Relaxed structures from a DFT study of an adlayer of Me-amd on Al-terminated θ-CuAl2(001)

They can include metastable forms and reference structures, such as a clean host or a free molecule. Learned potentials proposed many of the starting structures, and made any amorphous part.

A slab (Al80C16Cu30H36N8), relaxed in rev-vdW-DF2 with the first 60 atoms held:
170
Lattice="13.5152 0 0 0 13.5152 0 0 0 27.5" pbc="T T F"
Al 2.275 0.068 6
Al 5.474 0.428 6
Al 13.447 2.275 6
Al 3.131 2.635 6
Al 7.681 2.771 6
Al 10.88 3.131 6
Al 5.338 4.978 6
Al 8.537 5.338 6
Al 13.087 5.474 6
Al 2.771 5.834 6
Al 10.744 7.681 6
Al 0.428 8.041 6
Al 4.978 8.177 6
Al 8.177 8.537 6
Al 2.635 10.384 6
Al 5.834 10.744 6
Al 10.384 10.88 6
Al 0.068 11.24 6
Al 8.041 13.087 6
Al 11.24 13.447 6
Cu 0 0 7.218
Cu 9.461 1.352 7.218
Cu 5.406 2.703 7.218
Cu 1.352 4.055 7.218
Cu 10.812 5.406 7.218
Cu 6.758 6.758 7.218
Cu 2.703 8.109 7.218
Cu 12.164 9.461 7.218
Cu 8.109 10.812 7.218
Cu 4.055 12.164 7.218
Al 3.987 0.924 8.435
Al 7.186 1.284 8.435
Al 11.736 1.419 8.435
Al 1.419 1.779 8.435
Al 9.393 3.627 8.435
Al 12.591 3.987 8.435
Al 3.627 4.122 8.435
Al 6.826 4.482 8.435
Al 1.284 6.33 8.435
Al 4.482 6.69 8.435
Al 9.033 6.826 8.435
Al 12.232 7.186 8.435
Al 6.69 9.033 8.435
Al 9.889 9.393 8.435
Al 0.924 9.529 8.435
Al 4.122 9.889 8.435
Al 12.096 11.736 8.435
Al 1.779 12.096 8.435
Al 6.33 12.232 8.435
Al 9.529 12.591 8.435
Cu 0 0 9.653
Cu 9.461 1.352 9.653
Cu 5.406 2.703 9.653
Cu 1.352 4.055 9.653
Cu 10.812 5.406 9.653
Cu 6.758 6.758 9.653
Cu 2.703 8.109 9.653
Cu 12.164 9.461 9.653
Cu 8.109 10.812 9.653
Cu 4.055 12.164 9.653
Al 2.254 0.053 10.831
Al 5.509 0.413 10.79
Al 13.406 2.272 10.782
Al 3.103 2.629 10.827
Al 7.686 2.799 10.803
Al 10.887 3.114 10.8
Al 5.29 4.994 10.781
Al 13.083 5.456 10.835
Al 10.731 7.671 10.841
Al 0.43 7.989 10.767
Al 5.002 8.178 10.789
Al 8.189 8.542 10.841
Al 2.619 10.382 10.825
Al 5.841 10.708 10.785
Al 10.407 10.911 10.807
Al 0.065 11.241 10.826
Al 8.55 5.35 10.854
Al 2.754 5.819 10.863
Al 8.078 13.068 10.885
Al 11.237 13.426 10.863
Cu 9.471 1.305 12.128
Cu 5.34 2.73 12.137
Cu 1.33 4.059 12.125
Cu 6.803 6.76 12.102
Cu 2.728 8.068 12.131
Cu 12.194 9.437 12.104
Cu 13.477 13.494 12.139
Cu 10.801 5.419 12.172
Cu 8.121 10.819 12.181
Cu 3.997 12.113 12.158
Al 3.869 0.93 12.976
Al 9.315 3.593 13.048
Al 12.509 3.74 13.023
Al 4.522 6.58 13.015
Al 12.503 7.098 13.031
Al 9.913 9.309 13
Al 0.998 9.579 12.956
Al 4.419 9.768 12.999
Al 6.307 12.297 13.035
Al 7.149 1.279 13.077
Al 1.373 1.777 13.064
Al 6.81 4.469 13.083
Al 9.711 12.523 13.216
Al 3.547 4.064 13.307
Al 9.013 6.787 13.298
Al 1.752 12.169 13.295
Al 11.632 1.207 13.372
Al 1.523 6.198 13.4
Al 6.958 8.864 13.418
Al 12.389 11.608 13.367
N 3.282 4.038 15.247
N 8.754 6.721 15.235
H 8.207 11.275 15.221
N 1.571 12.233 15.246
N 9.56 12.855 15.155
N 11.366 0.823 15.274
H 4.696 2.498 15.312
H 10.405 5.441 15.288
N 1.958 5.97 15.302
N 7.212 8.488 15.34
H 11.164 10.209 15.328
N 12.907 11.37 15.267
H 3.585 12.792 15.31
H 1.186 7.909 15.457
H 13.267 1.651 15.556
H 6.024 10.189 15.614
C 10.351 0.165 15.853
C 2.592 4.964 15.925
C 7.912 7.5 15.925
C 0.505 11.758 15.909
C 8.563 12.075 15.885
C 4.036 3.038 16.007
C 9.618 5.795 15.971
C 11.925 10.591 16.028
C 2.767 12.582 16.015
C 12.358 1.454 16.148
C 1.442 7.07 16.123
C 6.387 9.336 16.207
H 7.683 12.68 16.175
H 9.07 4.903 16.328
H 3.377 2.291 16.484
H 12.022 2.428 16.549
H 12.382 9.716 16.523
H 5.489 8.811 16.581
H 2.618 13.488 16.629
H 0.519 6.8 16.668
H 3.102 11.759 16.671
H 4.675 3.495 16.782
H 10.115 6.279 16.828
H 2.192 7.436 16.845
H 11.395 11.191 16.788
H 8.981 11.597 16.79
H 12.643 0.798 16.988
H 6.952 9.732 17.068
C 10.083 0.365 17.329
C 2.559 4.893 17.434
C 7.754 7.273 17.412
C 0.593 11.592 17.409
H 9.004 0.342 17.528
H 10.475 1.327 17.675
H 7.999 6.243 17.688
H 6.726 7.478 17.733
H 1.082 10.634 17.662
H 2.571 3.853 17.78
H 1.666 5.379 17.84
H 3.441 5.394 17.87
H 13.119 11.591 17.878
H 1.189 12.392 17.864
H 10.544 13.089 17.945
H 8.417 7.942 17.988

A slab (Al80C20Cu30H45N10), relaxed in rev-vdW-DF2 with the first 60 atoms held:
185
Lattice="13.5152 0 0 0 13.5152 0 0 0 27.5" pbc="T T F"
Al 2.275 0.068 6
Al 5.474 0.428 6
Al 13.447 2.275 6
Al 3.131 2.635 6
Al 7.681 2.771 6
Al 10.88 3.131 6
Al 5.338 4.978 6
Al 8.537 5.338 6
Al 13.087 5.474 6
Al 2.771 5.834 6
Al 10.744 7.681 6
Al 0.428 8.041 6
Al 4.978 8.177 6
Al 8.177 8.537 6
Al 2.635 10.384 6
Al 5.834 10.744 6
Al 10.384 10.88 6
Al 0.068 11.24 6
Al 8.041 13.087 6
Al 11.24 13.447 6
Cu 0 0 7.218
Cu 9.461 1.352 7.218
Cu 5.406 2.703 7.218
Cu 1.352 4.055 7.218
Cu 10.812 5.406 7.218
Cu 6.758 6.758 7.218
Cu 2.703 8.109 7.218
Cu 12.164 9.461 7.218
Cu 8.109 10.812 7.218
Cu 4.055 12.164 7.218
Al 3.987 0.924 8.435
Al 7.186 1.284 8.435
Al 11.736 1.419 8.435
Al 1.419 1.779 8.435
Al 9.393 3.627 8.435
Al 12.591 3.987 8.435
Al 3.627 4.122 8.435
Al 6.826 4.482 8.435
Al 1.284 6.33 8.435
Al 4.482 6.69 8.435
Al 9.033 6.826 8.435
Al 12.232 7.186 8.435
Al 6.69 9.033 8.435
Al 9.889 9.393 8.435
Al 0.924 9.529 8.435
Al 4.122 9.889 8.435
Al 12.096 11.736 8.435
Al 1.779 12.096 8.435
Al 6.33 12.232 8.435
Al 9.529 12.591 8.435
Cu 0 0 9.653
Cu 9.461 1.352 9.653
Cu 5.406 2.703 9.653
Cu 1.352 4.055 9.653
Cu 10.812 5.406 9.653
Cu 6.758 6.758 9.653
Cu 2.703 8.109 9.653
Cu 12.164 9.461 9.653
Cu 8.109 10.812 9.653
Cu 4.055 12.164 9.653
Al 7.67 2.825 10.74
Al 2.588 10.382 10.747
Al 2.264 0.102 10.801
Al 13.478 2.288 10.835
Al 3.127 2.641 10.794
Al 10.942 3.138 10.8
Al 5.346 4.992 10.834
Al 8.532 5.367 10.794
Al 13.101 5.478 10.801
Al 2.801 5.834 10.795
Al 0.444 8.024 10.835
Al 4.988 8.156 10.845
Al 5.819 10.722 10.756
Al 10.395 10.885 10.802
Al 0.077 11.221 10.761
Al 7.968 13.132 10.83
Al 11.26 13.438 10.769
Al 5.441 0.45 10.94
Al 10.743 7.678 10.883
Al 8.232 8.536 10.861
Cu 0.055 0.02 12.131
Cu 9.479 1.414 12.063
Cu 1.35 4.102 12.147
Cu 2.739 8.073 12.148
Cu 8.108 10.891 12.138
Cu 3.965 12.221 12.104
Cu 5.431 2.699 12.19
Cu 10.836 5.356 12.165
Cu 6.79 6.775 12.157
Cu 12.203 9.438 12.161
Al 9.073 3.739 12.922
Al 3.672 4.306 12.947
Al 9.675 12.639 12.935
Al 3.643 1.063 13.037
Al 11.77 1.555 12.958
Al 12.432 7.075 12.965
Al 6.63 9.127 13.019
Al 4.14 9.931 12.951
Al 1.649 11.767 12.98
Al 12.127 11.752 13.037
Al 6.185 12.161 13.134
Al 7.311 1.357 13.154
Al 9.074 6.804 13.169
Al 9.92 9.496 13.165
Al 12.681 4.081 13.335
Al 4.587 6.833 13.344
Al 1.14 1.944 13.404
Al 6.52 4.627 13.422
Al 1.494 6.302 13.366
Al 0.903 9.188 13.417
N 7.681 0.744 15.025
N 6.02 12.641 15.043
H 9.353 2.003 15.051
N 9.193 7.062 15.133
N 9.642 9.36 15.117
H 4.115 11.784 15.104
H 1.509 0.126 15.338
N 0.649 2.033 15.305
N 12.881 3.987 15.297
N 5.929 4.82 15.312
N 1.635 6.53 15.32
N 4.961 6.944 15.283
N 0.788 8.716 15.331
H 10.189 11.37 15.296
H 6.113 2.746 15.423
H 2.253 4.534 15.402
H 9.264 4.986 15.369
H 11.65 5.668 15.379
H 3.893 8.737 15.411
H 13.2 10.492 15.442
C 8.816 1.334 15.739
C 6.903 13.402 15.698
C 9.271 8.245 15.758
C 4.921 12.044 15.808
C 9.675 10.601 15.89
C 13.454 2.966 15.952
C 5.497 5.919 15.954
C 9.01 5.873 15.968
C 1.226 7.624 15.978
C 4.546 8.118 16.044
H 9.538 0.564 16.069
C 1.094 0.854 16.052
C 6.101 3.606 16.108
C 12.133 4.966 16.075
C 2.104 5.379 16.09
C 0.156 9.771 16.128
H 8.658 10.979 16.113
H 7.968 5.751 16.292
H 5.409 8.748 16.332
H 5.224 11.118 16.329
H 4.502 12.753 16.541
H 0.264 0.358 16.585
H 8.501 1.923 16.618
H 3.07 5.576 16.579
H 7.053 3.597 16.674
H 11.346 4.499 16.689
H 12.784 5.564 16.74
H 0.882 10.337 16.741
H 1.896 1.09 16.776
H 5.268 3.452 16.815
H 12.879 9.376 16.789
H 10.23 10.489 16.838
H 1.383 5.059 16.86
H 9.664 5.886 16.854
H 3.983 7.856 16.956
C 8.921 8.339 17.228
C 7.036 13.304 17.2
C 13.245 2.824 17.442
H 8.332 9.246 17.421
C 5.62 6.001 17.464
C 1.22 7.644 17.492
H 8.094 13.196 17.478
H 12.342 2.215 17.636
H 8.341 7.476 17.565
H 6.484 12.453 17.608
H 6.669 0.709 17.685
H 5.957 7.003 17.765
H 0.575 2.319 17.922
H 13.098 3.791 17.933
H 6.335 5.268 17.851
H 1.877 6.881 17.92
H 0.202 7.464 17.88
H 9.828 8.404 17.852
H 1.538 8.624 17.87
H 4.655 5.823 17.969

A slab (Al80C20Cu30H45N10), relaxed in rev-vdW-DF2 with the first 60 atoms held:
185
Lattice="13.5152 0 0 0 13.5152 0 0 0 27.5" pbc="T T F"
Al 2.275 0.068 6
Al 5.474 0.428 6
Al 13.447 2.275 6
Al 3.131 2.635 6
Al 7.681 2.771 6
Al 10.88 3.131 6
Al 5.338 4.978 6
Al 8.537 5.338 6
Al 13.087 5.474 6
Al 2.771 5.834 6
Al 10.744 7.681 6
Al 0.428 8.041 6
Al 4.978 8.177 6
Al 8.177 8.537 6
Al 2.635 10.384 6
Al 5.834 10.744 6
Al 10.384 10.88 6
Al 0.068 11.24 6
Al 8.041 13.087 6
Al 11.24 13.447 6
Cu 0 0 7.218
Cu 9.461 1.352 7.218
Cu 5.406 2.703 7.218
Cu 1.352 4.055 7.218
Cu 10.812 5.406 7.218
Cu 6.758 6.758 7.218
Cu 2.703 8.109 7.218
Cu 12.164 9.461 7.218
Cu 8.109 10.812 7.218
Cu 4.055 12.164 7.218
Al 3.987 0.924 8.435
Al 7.186 1.284 8.435
Al 11.736 1.419 8.435
Al 1.419 1.779 8.435
Al 9.393 3.627 8.435
Al 12.591 3.987 8.435
Al 3.627 4.122 8.435
Al 6.826 4.482 8.435
Al 1.284 6.33 8.435
Al 4.482 6.69 8.435
Al 9.033 6.826 8.435
Al 12.232 7.186 8.435
Al 6.69 9.033 8.435
Al 9.889 9.393 8.435
Al 0.924 9.529 8.435
Al 4.122 9.889 8.435
Al 12.096 11.736 8.435
Al 1.779 12.096 8.435
Al 6.33 12.232 8.435
Al 9.529 12.591 8.435
Cu 0 0 9.653
Cu 9.461 1.352 9.653
Cu 5.406 2.703 9.653
Cu 1.352 4.055 9.653
Cu 10.812 5.406 9.653
Cu 6.758 6.758 9.653
Cu 2.703 8.109 9.653
Cu 12.164 9.461 9.653
Cu 8.109 10.812 9.653
Cu 4.055 12.164 9.653
Al 5.271 5.011 10.709
Al 0.44 7.984 10.749
Al 10.429 10.973 10.688
Al 2.263 0.055 10.832
Al 5.512 0.428 10.77
Al 13.408 2.269 10.796
Al 3.115 2.631 10.838
Al 10.888 3.125 10.752
Al 13.078 5.445 10.806
Al 5.01 8.223 10.767
Al 2.629 10.393 10.818
Al 5.855 10.768 10.841
Al 0.071 11.249 10.834
Al 8.537 5.323 10.89
Al 2.745 5.814 10.855
Al 10.707 7.666 10.893
Al 8.202 8.551 10.878
Al 8.048 13.092 10.867
Al 11.262 13.463 10.856
Al 7.693 2.772 10.965
Cu 9.469 1.256 12.106
Cu 5.365 2.717 12.133
Cu 1.34 4.044 12.14
Cu 6.803 6.81 12.085
Cu 2.734 8.068 12.119
Cu 12.22 9.412 12.11
Cu 4.015 12.128 12.144
Cu 10.744 5.444 12.214
Cu 8.083 10.868 12.194
Cu 13.476 13.494 12.153
Al 3.942 0.911 13
Al 1.442 1.741 13.043
Al 12.524 3.761 13.013
Al 4.502 6.581 12.966
Al 12.592 7.058 12.957
Al 1.025 9.59 12.951
Al 9.981 9.585 12.959
Al 4.37 9.798 12.997
Al 6.33 12.511 13.042
Al 6.553 4.566 13.092
Al 9.72 3.411 13.194
Al 3.567 4.053 13.333
Al 1.775 12.177 13.288
Al 9.697 12.531 13.254
Al 11.63 1.185 13.378
Al 7.258 1.464 13.403
Al 1.567 6.19 13.402
Al 6.861 8.915 13.377
Al 12.386 11.596 13.379
Al 8.741 6.323 13.565
N 7.751 4.864 14.619
C 8.528 3.564 14.875
N 7.643 2.412 14.967
H 11.006 6.366 15.091
N 9.227 7.472 15.116
H 8.159 11.34 15.228
N 1.622 12.209 15.243
N 9.614 12.831 15.212
N 11.455 0.755 15.283
N 3.218 4.002 15.268
N 1.966 5.979 15.307
N 7.26 8.713 15.31
H 11.231 10.171 15.338
N 12.959 11.34 15.277
H 3.634 12.779 15.286
H 4.541 2.39 15.385
H 1.287 7.951 15.45
H 13.339 1.651 15.453
H 6.364 6.214 15.492
H 5.309 9.368 15.65
C 6.969 5.341 15.787
C 10.486 7.073 15.756
C 8.385 8.23 15.843
C 10.49 0.055 15.904
H 10.183 4.497 15.949
C 2.528 4.934 15.936
H 11.165 7.926 15.908
C 0.574 11.703 15.908
C 8.644 12.019 15.945
C 3.827 2.916 16.035
C 12.01 10.524 16.034
C 2.84 12.512 15.998
H 6.537 1.084 16.141
C 12.515 1.333 16.111
C 9.449 3.694 16.09
H 6.281 4.56 16.147
C 1.466 7.092 16.117
H 10.01 2.757 16.206
C 6.245 9.258 16.218
C 7.249 1.917 16.276
H 3.08 2.175 16.372
H 7.853 12.63 16.413
H 12.492 9.635 16.478
H 7.626 5.644 16.621
H 0.504 6.862 16.614
H 6.507 10.259 16.606
H 3.2 11.647 16.582
H 12.184 2.229 16.668
H 10.325 6.573 16.727
H 9.121 11.398 16.723
H 2.704 13.368 16.683
H 12.926 0.602 16.828
H 11.497 11.081 16.837
H 8.099 1.522 16.869
H 6.747 2.67 16.916
H 4.386 3.28 16.913
H 2.196 7.411 16.88
H 8.913 3.881 17.04
H 6.053 8.583 17.069
C 8.75 8.545 17.276
H 9.795 8.882 17.336
C 10.43 0.103 17.416
C 2.393 4.81 17.437
C 0.705 11.453 17.393
H 1.189 10.475 17.573
H 2.247 3.761 17.726
H 8.113 9.322 17.704
H 10.616 1.125 17.773
H 1.547 5.39 17.816
H 9.46 13.294 17.801
H 3.304 5.165 17.948
H 8.67 7.645 17.908
H 13.248 11.435 17.896
H 1.327 12.216 17.875
H 11.207 12.978 17.867

A slab (Al80C20Cu30H45N10), relaxed in rev-vdW-DF2 with the first 60 atoms held:
185
Lattice="13.5152 0 0 0 13.5152 0 0 0 27.5" pbc="T T F"
Al 2.275 0.068 6
Al 5.474 0.428 6
Al 13.447 2.275 6
Al 3.131 2.635 6
Al 7.681 2.771 6
Al 10.88 3.131 6
Al 5.338 4.978 6
Al 8.537 5.338 6
Al 13.087 5.474 6
Al 2.771 5.834 6
Al 10.744 7.681 6
Al 0.428 8.041 6
Al 4.978 8.177 6
Al 8.177 8.537 6
Al 2.635 10.384 6
Al 5.834 10.744 6
Al 10.384 10.88 6
Al 0.068 11.24 6
Al 8.041 13.087 6
Al 11.24 13.447 6
Cu 0 0 7.218
Cu 9.461 1.352 7.218
Cu 5.406 2.703 7.218
Cu 1.352 4.055 7.218
Cu 10.812 5.406 7.218
Cu 6.758 6.758 7.218
Cu 2.703 8.109 7.218
Cu 12.164 9.461 7.218
Cu 8.109 10.812 7.218
Cu 4.055 12.164 7.218
Al 3.987 0.924 8.435
Al 7.186 1.284 8.435
Al 11.736 1.419 8.435
Al 1.419 1.779 8.435
Al 9.393 3.627 8.435
Al 12.591 3.987 8.435
Al 3.627 4.122 8.435
Al 6.826 4.482 8.435
Al 1.284 6.33 8.435
Al 4.482 6.69 8.435
Al 9.033 6.826 8.435
Al 12.232 7.186 8.435
Al 6.69 9.033 8.435
Al 9.889 9.393 8.435
Al 0.924 9.529 8.435
Al 4.122 9.889 8.435
Al 12.096 11.736 8.435
Al 1.779 12.096 8.435
Al 6.33 12.232 8.435
Al 9.529 12.591 8.435
Cu 0 0 9.653
Cu 9.461 1.352 9.653
Cu 5.406 2.703 9.653
Cu 1.352 4.055 9.653
Cu 10.812 5.406 9.653
Cu 6.758 6.758 9.653
Cu 2.703 8.109 9.653
Cu 12.164 9.461 9.653
Cu 8.109 10.812 9.653
Cu 4.055 12.164 9.653
Al 2.292 0.043 10.778
Al 5.446 0.414 10.847
Al 3.14 2.596 10.784
Al 7.698 2.747 10.778
Al 8.547 5.301 10.786
Al 13.103 5.449 10.778
Al 0.438 8.003 10.784
Al 4.994 8.151 10.778
Al 5.844 10.704 10.784
Al 10.4 10.851 10.78
Al 7.995 13.065 10.848
Al 11.249 13.406 10.782
Al 13.396 2.255 10.851
Al 10.846 3.119 10.852
Al 5.288 4.958 10.853
Al 2.737 5.821 10.854
Al 10.697 7.662 10.853
Al 8.148 8.523 10.854
Al 2.588 10.364 10.851
Al 0.041 11.226 10.851
Cu 9.483 1.264 12.122
Cu 1.37 3.968 12.126
Cu 6.777 6.672 12.124
Cu 12.188 9.377 12.124
Cu 4.08 12.078 12.122
Cu 5.344 2.677 12.184
Cu 10.746 5.385 12.184
Cu 2.637 8.084 12.181
Cu 8.046 10.785 12.183
Cu 13.453 13.488 12.181
Al 1.729 1.609 12.947
Al 7.141 4.315 12.949
Al 12.547 7.02 12.947
Al 4.429 9.72 12.944
Al 9.838 12.423 12.946
Al 7.158 1.165 12.99
Al 12.555 3.873 12.993
Al 4.449 6.579 13
Al 9.865 9.287 13.009
Al 1.759 11.993 13.003
Al 11.682 1.301 13.299
Al 3.57 4.008 13.301
Al 8.975 6.723 13.3
Al 0.872 9.425 13.298
Al 6.275 12.116 13.3
Al 4.238 0.651 13.462
Al 9.642 3.345 13.48
Al 1.533 6.053 13.48
Al 6.933 8.765 13.467
Al 12.348 11.47 13.462
H 13.467 0.363 15.234
H 5.318 3.021 15.241
H 10.822 5.983 15.191
H 2.741 8.705 15.179
H 8.151 11.41 15.186
N 11.667 1.429 15.263
N 3.542 4.125 15.267
N 8.905 6.808 15.261
N 0.823 9.529 15.257
N 6.229 12.226 15.26
N 4.361 0.116 15.383
N 9.747 2.758 15.39
N 1.642 5.484 15.396
N 7.034 8.208 15.383
N 12.476 10.942 15.383
H 7.798 3.491 15.523
H 13.237 6.286 15.54
H 2.666 1.315 15.642
H 5.329 9.393 15.642
H 10.789 12.151 15.646
C 12.875 0.96 15.943
C 4.741 3.636 15.948
C 2.025 9.044 15.943
C 7.433 11.751 15.948
C 10.737 2.067 15.982
C 2.621 4.777 15.986
C 10.098 6.313 15.952
C 7.948 7.417 15.969
C 13.394 10.156 15.969
C 5.281 12.849 15.971
C 3.238 0.565 16.209
C 8.556 3.054 16.192
C 0.464 5.815 16.202
C 5.892 8.629 16.199
C 11.359 11.4 16.213
H 13.508 1.806 16.275
H 5.393 4.471 16.271
H 5.197 7.788 16.393
H 2.544 13.249 16.442
H 2.512 9.843 16.531
H 10.661 10.572 16.451
H 7.917 12.557 16.529
H 8.125 2.139 16.637
H -0.001 4.912 16.639
H 9.899 5.444 16.601
H 10.581 7.103 16.556
H 1.833 8.185 16.607
H 7.245 10.896 16.618
H 12.656 0.328 16.819
H 4.512 3.015 16.828
H 8.734 3.787 17
H 0.67 6.531 17.018
H 3.559 1.025 17.159
H 6.189 9.062 17.169
H 11.687 11.86 17.16
C 10.844 2.021 17.491
C 2.731 4.728 17.495
C 7.881 7.217 17.468
C 13.353 9.988 17.472
C 5.236 12.678 17.473
H 11.835 2.384 17.804
H 3.723 5.088 17.807
H 8.615 6.487 17.819
H 6.88 6.862 17.757
H 0.562 9.249 17.824
H 12.351 9.663 17.789
H 5.961 11.939 17.825
H 4.234 12.349 17.787
H 10.75 0.987 17.862
H 2.636 3.693 17.864
H 5.437 0.116 17.989
H 10.086 2.632 17.986
H 1.975 5.339 17.993
H 8.053 8.165 18.004
H 0.043 10.943 17.985

A slab (Al80C20Cu30H45N10), relaxed in rev-vdW-DF2 with the first 60 atoms held:
185
Lattice="13.5152 0 0 0 13.5152 0 0 0 27.5" pbc="T T F"
Al 2.275 0.068 6
Al 5.474 0.428 6
Al 13.447 2.275 6
Al 3.131 2.635 6
Al 7.681 2.771 6
Al 10.88 3.131 6
Al 5.338 4.978 6
Al 8.537 5.338 6
Al 13.087 5.474 6
Al 2.771 5.834 6
Al 10.744 7.681 6
Al 0.428 8.041 6
Al 4.978 8.177 6
Al 8.177 8.537 6
Al 2.635 10.384 6
Al 5.834 10.744 6
Al 10.384 10.88 6
Al 0.068 11.24 6
Al 8.041 13.087 6
Al 11.24 13.447 6
Cu 0 0 7.218
Cu 9.461 1.352 7.218
Cu 5.406 2.703 7.218
Cu 1.352 4.055 7.218
Cu 10.812 5.406 7.218
Cu 6.758 6.758 7.218
Cu 2.703 8.109 7.218
Cu 12.164 9.461 7.218
Cu 8.109 10.812 7.218
Cu 4.055 12.164 7.218
Al 3.987 0.924 8.435
Al 7.186 1.284 8.435
Al 11.736 1.419 8.435
Al 1.419 1.779 8.435
Al 9.393 3.627 8.435
Al 12.591 3.987 8.435
Al 3.627 4.122 8.435
Al 6.826 4.482 8.435
Al 1.284 6.33 8.435
Al 4.482 6.69 8.435
Al 9.033 6.826 8.435
Al 12.232 7.186 8.435
Al 6.69 9.033 8.435
Al 9.889 9.393 8.435
Al 0.924 9.529 8.435
Al 4.122 9.889 8.435
Al 12.096 11.736 8.435
Al 1.779 12.096 8.435
Al 6.33 12.232 8.435
Al 9.529 12.591 8.435
Cu 0 0 9.653
Cu 9.461 1.352 9.653
Cu 5.406 2.703 9.653
Cu 1.352 4.055 9.653
Cu 10.812 5.406 9.653
Cu 6.758 6.758 9.653
Cu 2.703 8.109 9.653
Cu 12.164 9.461 9.653
Cu 8.109 10.812 9.653
Cu 4.055 12.164 9.653
Al 2.292 0.045 10.776
Al 5.446 0.413 10.847
Al 3.141 2.598 10.785
Al 7.698 2.746 10.779
Al 8.547 5.3 10.786
Al 13.103 5.449 10.778
Al 0.437 8.004 10.782
Al 4.995 8.152 10.777
Al 5.844 10.705 10.785
Al 10.4 10.852 10.78
Al 7.995 13.065 10.849
Al 11.249 13.407 10.781
Al 13.396 2.256 10.851
Al 10.846 3.119 10.854
Al 5.289 4.957 10.851
Al 2.74 5.821 10.851
Al 10.697 7.663 10.852
Al 8.148 8.523 10.852
Al 2.585 10.364 10.85
Al 0.038 11.227 10.852
Cu 9.483 1.265 12.123
Cu 1.371 3.969 12.126
Cu 6.779 6.671 12.123
Cu 12.187 9.379 12.126
Cu 4.077 12.076 12.122
Cu 5.344 2.676 12.185
Cu 10.749 5.385 12.183
Cu 2.638 8.084 12.18
Cu 8.047 10.787 12.185
Cu 13.453 13.492 12.178
Al 1.728 1.611 12.946
Al 7.139 4.315 12.95
Al 12.547 7.022 12.946
Al 4.428 9.717 12.946
Al 9.844 12.426 12.947
Al 7.156 1.16 12.991
Al 12.558 3.877 12.997
Al 4.453 6.578 12.996
Al 9.862 9.282 13.004
Al 1.753 11.992 12.997
Al 11.682 1.301 13.3
Al 3.57 4.008 13.302
Al 8.975 6.718 13.3
Al 0.871 9.417 13.3
Al 6.271 12.114 13.304
Al 4.236 0.65 13.461
Al 9.642 3.349 13.479
Al 1.537 6.058 13.472
Al 6.934 8.762 13.467
Al 12.353 11.468 13.472
H 13.469 0.364 15.238
H 5.304 3.002 15.245
H 10.837 6 15.188
H 2.632 8.441 15.236
H 8.121 11.365 15.192
N 11.674 1.439 15.264
N 3.545 4.134 15.267
N 8.913 6.809 15.26
N 0.862 9.557 15.264
N 6.215 12.217 15.264
N 4.355 0.118 15.383
N 9.752 2.765 15.388
N 1.669 5.527 15.395
N 7.033 8.197 15.383
N 12.493 10.94 15.393
H 7.79 3.462 15.52
H 2.666 1.326 15.639
H 13.293 6.396 15.557
H 5.315 9.362 15.637
H 10.589 11.778 15.558
C 12.889 0.982 15.939
C 4.741 3.634 15.947
C 2.068 9.073 15.937
C 10.749 2.086 15.981
C 2.642 4.813 15.985
C 10.111 6.323 15.95
C 7.953 7.413 15.969
C 13.476 10.237 15.982
C 7.414 11.731 15.953
C 5.271 12.848 15.973
C 3.234 0.576 16.209
H 0.015 1.833 16.242
C 8.562 3.057 16.193
C 0.52 5.92 16.217
C 5.886 8.606 16.196
H 2.729 9.91 16.236
C 11.344 11.325 16.218
H 5.409 4.463 16.256
H 5.201 7.758 16.392
H 2.536 13.264 16.445
H 7.916 12.537 16.519
H 9.92 5.453 16.599
H 10.587 7.118 16.553
H 7.215 10.891 16.637
H 8.153 2.146 16.665
H 0.036 5.047 16.691
H 10.88 10.45 16.709
H 12.68 0.373 16.834
H 4.508 3.029 16.837
H 1.847 8.473 16.835
H 8.732 3.814 16.981
H 0.772 6.653 17.004
H 11.589 12.074 16.992
H 3.558 1.037 17.157
H 6.177 9.045 17.166
C 10.87 2.068 17.49
C 2.769 4.786 17.493
C 7.89 7.217 17.468
C 0.1 10.229 17.489
C 5.227 12.684 17.477
H 11.866 2.43 17.786
H 3.769 5.144 17.788
H 8.633 6.497 17.821
H 6.894 6.852 17.76
H 1.102 10.589 17.77
H 5.947 11.944 17.832
H 4.223 12.365 17.794
H 10.77 1.044 17.884
H 2.672 3.759 17.879
H 0.003 9.207 17.89
H 5.436 0.125 17.986
H 10.121 2.697 17.977
H 2.025 5.411 17.991
H 8.053 8.168 18.001
H 12.876 10.862 17.985
